Relaxed point defects in PbBe3O4 (P-62c)

Each is one defect in a periodic cell, named by the atoms that it adds and removes. Nearby atoms may have rearranged, and its site needn't be the most stable one. Unless it was free, the lattice is the bulk crystal's, which may come from another functional.

Pb in place of one O atom (Be42O55Pb15, charge +4), loosely relaxed in r2SCAN:
112
Lattice="-2.2992 3.9824 9.0387 6.8977 -3.9824 9.0387 2.2992 11.9472 0" pbc="T T T"
O 1.537 7.984 0.105
O 2.23 6.526 2.26
Pb 2.315 8.813 2.259
Pb 2.309 11.791 2.291
Be 2.29 6.57 3.948
Be 4.602 10.636 3.945
Be -0.007 2.68 4.401
O 1.532 2.666 4.428
O 3.839 3.996 4.448
O 1.537 7.987 4.429
O 3.83 1.348 4.489
Be 2.307 3.999 4.506
O 3.821 6.644 4.5
Be 4.588 7.976 4.518
O 1.531 0.007 4.627
O 1.536 5.315 4.598
O 3.838 9.314 4.573
O 1.539 10.678 4.595
O 1.551 13.303 4.696
Be 2.316 11.977 4.859
Be 4.585 5.311 5.139
Be 2.308 1.35 5.176
Be 0.018 5.331 5.179
Be 2.302 9.303 5.164
O 2.286 1.477 6.79
Pb 4.59 2.693 6.785
O 4.554 5.269 6.765
O -0.039 5.392 6.797
Pb 2.321 6.648 6.787
Pb 6.865 6.555 6.762
O 2.225 9.247 6.781
O 6.735 9.239 6.772
Pb 4.623 10.536 6.771
Pb -0.022 10.558 6.769
Pb 0.105 2.676 7.034
Be 2.326 1.343 8.413
Be 6.894 1.336 8.377
Be 4.594 5.323 8.389
Be -0.003 5.357 8.409
Be 2.288 9.296 8.403
Be 6.864 9.296 8.382
Be -0.033 13.264 8.373
O 6.15 -2.628 8.871
O 8.432 6.686 8.934
O 3.822 -1.308 9.032
Be 4.583 0.023 9.036
O 3.832 1.353 9.043
O -0.769 3.989 8.978
Be 6.894 4 9.041
O 6.139 5.34 9.002
O 3.851 6.662 9.003
O -0.765 9.299 8.964
O 3.831 9.319 9.001
Be 2.299 11.96 9.008
O 1.541 13.309 8.962
O 6.127 0.016 9.117
O 1.522 2.685 9.07
O 6.149 2.657 9.051
Be 2.314 4.01 9.065
O 3.843 4.012 9.094
O 1.529 5.337 9.069
O -0.767 6.655 9.127
Be 0.012 7.984 9.053
O 1.542 7.985 9.114
Be 4.611 7.993 9.064
O 1.527 10.632 9.058
O 3.83 11.99 9.061
Be 6.896 -1.311 9.167
O 6.143 8.027 9.249
Be 2.36 6.671 9.633
Be -0.005 10.559 9.609
Be 4.56 10.657 9.604
Be -0.004 2.674 9.709
Be 4.602 2.664 9.657
Be 6.929 6.631 9.661
Pb 2.274 1.345 11.313
Pb 6.828 1.421 11.265
O 4.679 2.642 11.284
O -0.036 2.748 11.322
Pb 4.634 5.289 11.27
Pb 0.355 5.471 11.324
O 7.145 6.48 11.287
O 2.379 6.589 11.298
Pb 2.301 9.284 11.289
Pb 6.59 9.515 11.283
O 4.627 10.588 11.283
Be 4.598 2.671 12.869
Be 6.921 6.635 12.91
Be 2.365 6.669 12.967
Be 4.56 10.651 12.962
O 6.142 8.029 13.321
O 6.126 0.028 13.516
O 1.536 2.669 13.549
O 6.132 2.676 13.55
Be 2.302 3.994 13.544
O 3.843 4.008 13.492
Be 6.897 4.017 13.546
Be 4.611 7.997 13.514
O 3.819 11.982 13.458
Be 4.584 0.021 13.577
O 3.827 1.362 13.583
O 6.141 5.352 13.579
O 3.85 6.671 13.585
O 3.828 9.322 13.571
O 6.114 10.644 13.559
Be 2.255 1.318 14.191
Be 4.593 5.353 14.18
Be 6.854 9.293 14.2
Pb 4.614 2.712 15.552
O 4.562 5.265 15.804
O 6.705 9.176 15.802
Be 4.606 0.025 17.77
